Relaxed structures: MgAgCl3

One point defect at a time was put into MgAgCl3: Cl vacancy; Ag vacancy. The perfect cell has 40 atoms. Its lattice was held, and the atoms relaxed.

A neutral Cl vacancy in MgAgCl3 (R-3), 40-atom cell, spin-polarized, relaxed in r2SCAN:
39
Lattice="-6.5219 -3.7654 6.0599 -6.5219 3.7654 -6.0599 0 -7.5309 -6.0599" pbc="T T T"
Ag -6.487 -3.872 -9.58
Cl -5.349 -5.452 -7.486
Cl -8.552 -3.816 -7.339
Cl -5.74 -1.855 -7.174
Mg -3.262 -5.643 -6.16
Mg -6.488 0.236 -6.079
Mg -9.765 -5.621 -6.046
Mg -6.422 -3.917 -6
Ag -9.117 -1.874 -5.082
Cl -4.163 -7.456 -4.611
Cl -1.209 -5.523 -4.596
Cl -10.887 -3.881 -4.575
Cl -4.392 -3.941 -4.586
Cl -4.534 0.291 -4.571
Cl -10.591 -7.411 -4.504
Cl -7.733 -5.333 -4.507
Cl -7.786 1.633 -4.524
Ag -6.591 -7.497 -3.532
Ag -3.301 -1.749 -3.522
Ag -7.307 -1.269 -3.14
Ag -3.285 -5.609 -2.58
Ag -9.905 -5.566 -2.361
Cl -5.323 -9.166 -1.353
Cl -8.538 -7.662 -1.367
Cl -5.644 -5.694 -1.378
Cl -8.595 -3.5 -1.395
Cl -11.792 -1.954 -1.369
Cl -5.35 -2.013 -1.431
Cl -2.374 -0.067 -1.372
Cl -2.111 -3.568 -1.325
Cl -8.795 0.029 -1.252
Mg -6.521 -3.766 -0.052
Mg -3.32 -1.857 0.12
Mg -9.76 -1.811 0.089
Mg -6.499 -7.53 0.152
Cl -4.467 -3.657 1.397
Cl -7.41 -5.611 1.459
Cl -7.669 -2.121 1.5
Ag -6.467 -3.714 3.536

A neutral Cl vacancy in MgAgCl3 (R-3), 40-atom cell, spin-polarized, relaxed in PBEsol:
39
Lattice="-6.4899 -3.7469 5.9151 -6.4899 3.7469 -5.9151 0 -7.4939 -5.9151" pbc="T T T"
Ag -6.465 -3.878 -9.427
Cl -5.329 -5.391 -7.303
Cl -8.483 -3.795 -7.213
Cl -5.67 -1.828 -7.017
Mg -3.247 -5.608 -5.999
Mg -9.717 -5.584 -5.909
Mg -6.461 0.21 -5.882
Mg -6.384 -3.848 -5.814
Ag -9.071 -1.845 -5.131
Cl -4.138 -7.414 -4.459
Cl -10.795 -3.819 -4.477
Cl -10.552 -7.346 -4.35
Cl -1.196 -5.512 -4.448
Cl -7.704 -5.314 -4.372
Cl -4.343 -3.921 -4.409
Cl -4.494 0.304 -4.405
Cl -7.767 1.605 -4.358
Ag -6.558 -7.45 -3.545
Ag -3.278 -1.736 -3.508
Ag -7.362 -1.379 -3.074
Ag -3.285 -5.573 -2.401
Ag -9.831 -5.549 -2.252
Cl -5.3 -9.13 -1.361
Cl -5.647 -5.681 -1.397
Cl -8.565 -3.47 -1.399
Cl -5.35 -2 -1.445
Cl -2.369 -0.072 -1.364
Cl -8.489 -7.616 -1.349
Cl -2.088 -3.534 -1.331
Cl -11.75 -1.937 -1.322
Cl -8.741 0.013 -1.232
Mg -6.483 -3.748 -0.059
Mg -9.72 -1.791 0.113
Mg -3.316 -1.847 0.113
Mg -6.46 -7.504 0.154
Cl -4.424 -3.677 1.357
Cl -7.369 -5.572 1.455
Cl -7.613 -2.113 1.503
Ag -6.443 -3.705 3.507

A neutral Cl vacancy in MgAgCl3 (R-3), 40-atom cell, spin-polarized, relaxed in r2SCAN+D4:
39
Lattice="-6.5006 -3.7531 6.0118 -6.5006 3.7531 -6.0118 0 -7.5062 -6.0118" pbc="T T T"
Ag -6.467 -3.85 -9.5
Cl -5.341 -5.448 -7.425
Cl -8.528 -3.813 -7.293
Cl -5.729 -1.853 -7.134
Mg -3.258 -5.623 -6.107
Mg -9.734 -5.607 -5.999
Mg -6.469 0.229 -6.031
Mg -6.409 -3.901 -5.948
Ag -9.088 -1.879 -5.046
Cl -4.144 -7.434 -4.558
Cl -10.559 -7.396 -4.471
Cl -1.205 -5.499 -4.55
Cl -7.715 -5.313 -4.459
Cl -10.856 -3.867 -4.527
Cl -4.386 -3.924 -4.543
Cl -4.522 0.291 -4.527
Cl -7.759 1.627 -4.476
Ag -6.571 -7.473 -3.519
Ag -3.288 -1.745 -3.495
Ag -7.261 -1.245 -3.138
Ag -3.272 -5.585 -2.541
Ag -9.873 -5.546 -2.332
Cl -5.304 -9.134 -1.351
Cl -8.515 -7.638 -1.362
Cl -5.63 -5.672 -1.375
Cl -8.56 -3.483 -1.4
Cl -11.743 -1.966 -1.38
Cl -5.333 -1.997 -1.416
Cl -2.363 -0.06 -1.359
Cl -2.099 -3.541 -1.331
Cl -8.757 0.032 -1.254
Mg -6.498 -3.752 -0.049
Mg -9.726 -1.807 0.08
Mg -3.307 -1.85 0.125
Mg -6.479 -7.505 0.151
Cl -4.444 -3.652 1.396
Cl -7.385 -5.593 1.454
Cl -7.651 -2.119 1.496
Ag -6.442 -3.708 3.522

A neutral Ag vacancy in MgAgCl3 (R-3), 40-atom cell, spin-polarized, relaxed in r2SCAN:
{"group": "R3", "cell": {"a": 13.044, "c": 18.18}, "sites": [["Ag", "3a", 0, 0, 0.0033], ["Ag", "9b", 0.0055, 0.5036, 0.8623], ["Ag", "9b", 0.1685, 0.3388, 0.4779], ["Cl", "9b", 0.0032, 0.3179, 0.0824], ["Cl", "9b", 0.0064, 0.8271, 0.0798], ["Cl", "9b", 0.0161, 0.8509, 0.7467], ["Cl", "9b", 0.0169, 0.1717, 0.591], ["Cl", "9b", 0.0187, 0.6699, 0.5911], ["Cl", "9b", 0.1604, 0.4874, 0.5937], ["Cl", "9b", 0.1652, 0.0162, 0.26], ["Cl", "9b", 0.1717, 0.1548, 0.4158], ["Mg", "3a", 0, 0, 0.3382], ["Mg", "3a", 0, 0, 0.6686], ["Mg", "9b", 0.0022, 0.5023, 0.3416], ["Mg", "9b", 0.1665, 0.3355, 0.9985]]}

A neutral Ag vacancy in MgAgCl3 (R-3), 40-atom cell, spin-polarized, relaxed in PBEsol:
{"group": "R3", "cell": {"a": 12.98, "c": 17.745}, "sites": [["Ag", "3a", 0, 0, 0.0032], ["Ag", "9b", 0.0059, 0.504, 0.8642], ["Ag", "9b", 0.1686, 0.3393, 0.4759], ["Cl", "9b", 0.0033, 0.3183, 0.0844], ["Cl", "9b", 0.0074, 0.829, 0.0809], ["Cl", "9b", 0.0154, 0.8507, 0.7476], ["Cl", "9b", 0.0164, 0.1727, 0.5894], ["Cl", "9b", 0.0184, 0.67, 0.5891], ["Cl", "9b", 0.1623, 0.4883, 0.5925], ["Cl", "9b", 0.1646, 0.0153, 0.2592], ["Cl", "9b", 0.1727, 0.1562, 0.4175], ["Mg", "3a", 0, 0, 0.3395], ["Mg", "3a", 0, 0, 0.6672], ["Mg", "9b", 0.0013, 0.5022, 0.3416], ["Mg", "9b", 0.1658, 0.3347, 0.9985]]}

A neutral Ag vacancy in MgAgCl3 (R-3), 40-atom cell, spin-polarized, relaxed in r2SCAN+D4:
{"group": "R3", "cell": {"a": 13.001, "c": 18.035}, "sites": [["Ag", "3a", 0, 0, 0.0033], ["Ag", "9b", 0.0059, 0.5038, 0.8627], ["Ag", "9b", 0.1687, 0.3392, 0.4774], ["Cl", "9b", 0.004, 0.3184, 0.0825], ["Cl", "9b", 0.006, 0.8271, 0.0805], ["Cl", "9b", 0.0162, 0.1711, 0.5911], ["Cl", "9b", 0.0177, 0.8521, 0.7482], ["Cl", "9b", 0.0189, 0.6706, 0.591], ["Cl", "9b", 0.1604, 0.4877, 0.5929], ["Cl", "9b", 0.1656, 0.0177, 0.2587], ["Cl", "9b", 0.1711, 0.1549, 0.4157], ["Mg", "3a", 0, 0, 0.3376], ["Mg", "3a", 0, 0, 0.6692], ["Mg", "9b", 0.0022, 0.5018, 0.3418], ["Mg", "9b", 0.1671, 0.3355, 0.9983]]}
